Relaxed structures: I4/mmm WSi2(001) on P42/mnm IrO2(110)

2 cells of WSi2(001) on 1 of IrO2(110), with [100] along [001]; the film is strained by −1.3% and −1.4% in the plane and +0.7% along its normal. The learned potential PET-MAD placed the film on the substrate, for up to three pairs of terminations. DFT then relaxed up to 6 Å on each side of the interface, with the rest of the substrate held and the rest of the film rigid, and the same atoms of each slab alone.

The interface (8 Ir, 16 O, 12 Si and 6 W atoms), relaxed in r2SCAN+rVV10:
42
Lattice="3.1588 0 0 0 6.3217 0 0 0 38.4" pbc="T T F"
O 3.158 0.019 7.261
Ir 1.58 0.017 8.409
O 1.579 1.975 8.374
O 1.58 4.38 8.369
Ir 0 3.179 8.494
O 3.158 0.012 9.66
O 3.158 3.142 10.412
O 1.579 1.211 11.606
Ir 1.579 3.159 11.609
O 1.58 5.105 11.598
Ir 0 6.32 11.604
O 0 3.161 12.829
O 0 0 13.572
Ir 1.579 0 14.794
O 1.58 1.947 14.772
Ir 0 3.161 14.77
O 1.58 4.374 14.772
O 0 6.321 16
O 3.158 3.159 16.708
Ir 1.579 3.159 17.897
O 1.578 1.216 18.03
O 1.579 5.101 18.03
Ir 3.158 6.319 18.14
O 3.158 3.157 19.146
Si 3.158 6.317 20.516
Si 3.158 3.159 20.787
W 1.579 1.574 22.042
W 1.578 4.742 22.042
Si 3.158 3.158 23.327
Si 3.158 6.319 23.276
Si 1.579 1.568 24.611
Si 1.579 4.747 24.611
W 3.158 3.158 25.934
W 3.158 6.319 25.934
Si 1.58 1.576 27.236
Si 1.58 4.737 27.236
Si 0.002 3.156 28.55
Si 0.002 6.317 28.55
W 1.58 1.576 29.798
W 1.58 4.737 29.798
Si 0.004 3.156 31.112
Si 0.004 6.317 31.112

The strained slab of I4/mmm WSi2(001) alone (12 Si and 6 W atoms), relaxed in r2SCAN+rVV10:
18
Lattice="3.1588 0 0 0 6.3217 0 0 0 24" pbc="T T F"
Si 3.154 3.159 6.823
Si 3.155 6.319 6.823
W 1.575 1.578 8.102
W 1.575 4.739 8.102
Si 3.155 3.159 9.374
Si 3.155 6.32 9.374
Si 1.575 1.579 10.675
Si 1.575 4.74 10.675
W 3.154 3.16 11.999
W 3.154 6.32 11.999
Si 1.576 1.578 13.301
Si 1.576 4.739 13.301
Si 3.157 3.158 14.615
Si 3.157 6.318 14.615
W 1.576 1.578 15.863
W 1.576 4.739 15.863
Si 0 3.158 17.177
Si 0 6.319 17.177
